Relaxed structures from a DFT study of the reaction H* + H* → H2(g) (recombinative desorption) at the two atoms of one dimer (Ga-H and P-H) on otherwise clean GaP(001)-2×4 with mixed dimers

They can include metastable forms and reference structures, such as a clean host or a free molecule. Learned potentials proposed many of the starting structures, and made any amorphous part.

A slab (Ga50H26P50), relaxed in r2SCAN+rVV10 with the first 56 atoms held:
126
Lattice="15.3776 0 0 0 15.3776 0 0 0 25" pbc="T T F"
H 0.835 0 6
H 3.01 0 6
H 6.854 0 6
H 8.524 0 6
H 10.698 0 6
H 14.543 0 6
H 3.01 3.844 6
H 4.679 3.844 6
H 6.854 3.844 6
H 10.698 3.844 6
H 12.368 3.844 6
H 14.543 3.844 6
H 0.835 7.689 6
H 3.01 7.689 6
H 6.854 7.689 6
H 8.524 7.689 6
H 10.698 7.689 6
H 14.543 7.689 6
H 3.01 11.533 6
H 4.679 11.533 6
H 6.854 11.533 6
H 10.698 11.533 6
H 12.368 11.533 6
H 14.543 11.533 6
P 1.922 0 6.929
P 5.767 0 6.929
P 9.611 0 6.929
P 13.455 0 6.929
P 1.922 3.844 6.929
P 5.767 3.844 6.929
P 9.611 3.844 6.929
P 13.455 3.844 6.929
P 1.922 7.689 6.929
P 5.767 7.689 6.929
P 9.611 7.689 6.929
P 13.455 7.689 6.929
P 1.922 11.533 6.929
P 5.767 11.533 6.929
P 9.611 11.533 6.929
P 13.455 11.533 6.929
Ga 1.922 1.922 8.288
Ga 5.767 1.922 8.288
Ga 9.611 1.922 8.288
Ga 13.455 1.922 8.288
Ga 1.922 5.767 8.288
Ga 5.767 5.767 8.288
Ga 9.611 5.767 8.288
Ga 13.455 5.767 8.288
Ga 1.922 9.611 8.288
Ga 5.767 9.611 8.288
Ga 9.611 9.611 8.288
Ga 13.455 9.611 8.288
Ga 1.922 13.455 8.288
Ga 5.767 13.455 8.288
Ga 9.611 13.455 8.288
Ga 13.455 13.455 8.288
P 3.85 1.915 9.618
P 11.561 1.913 9.618
P 7.705 1.974 9.622
P 7.705 5.722 9.599
P 3.85 5.772 9.625
P 11.561 5.773 9.625
P 3.85 9.594 9.621
P 11.561 9.592 9.621
P 7.705 9.662 9.624
P 7.705 13.411 9.6
P 3.849 13.466 9.624
P 11.563 13.47 9.624
P 0.021 1.959 9.732
P 0.021 5.734 9.743
P 0.021 9.64 9.73
P 0.021 13.426 9.739
Ga 3.904 0.008 10.949
Ga 7.734 7.678 10.886
Ga 7.734 15.37 10.883
Ga 11.658 0.01 10.954
Ga 3.91 3.837 10.997
Ga 11.532 3.837 10.991
Ga 7.765 3.865 11.023
Ga 3.912 7.684 10.957
Ga 11.647 7.683 10.961
Ga 3.913 11.526 10.979
Ga 11.526 11.527 10.973
Ga 7.765 11.553 11.019
Ga 0.042 0.01 11.121
Ga 0.042 7.694 11.126
Ga 0.081 3.84 11.209
Ga 0.082 11.526 11.183
P 5.843 7.626 12.229
P 9.669 7.628 12.189
P 5.835 15.339 12.223
P 9.678 15.342 12.182
P 5.858 3.885 12.365
P 9.629 3.887 12.4
P 5.854 11.578 12.357
P 9.632 11.58 12.392
P 2.058 0.039 12.507
P 13.39 3.83 12.532
P 2.062 7.681 12.512
P 13.401 11.515 12.517
P 13.457 0.039 12.554
P 2.094 3.832 12.582
P 13.452 7.68 12.558
P 2.082 11.517 12.569
Ga 3.118 13.498 13.404
Ga 12.382 13.487 13.402
Ga 3.25 1.909 13.531
Ga 12.247 1.919 13.532
Ga 3.202 5.779 13.47
Ga 12.298 5.767 13.469
Ga 3.18 9.567 13.472
Ga 12.319 9.576 13.471
Ga 9.564 1.847 13.603
Ga 5.929 1.863 13.608
Ga 5.784 9.546 13.563
Ga 9.714 9.531 13.558
Ga 5.774 5.825 13.83
Ga 9.725 5.847 13.824
Ga 5.624 13.513 13.797
Ga 9.874 13.537 13.789
Ga 7.746 14.493 14.715
P 7.749 8.955 14.861
P 7.749 1.449 15.102
Ga 7.751 6.476 15.247
H 7.762 9.674 16.081
H 7.753 6.328 16.795
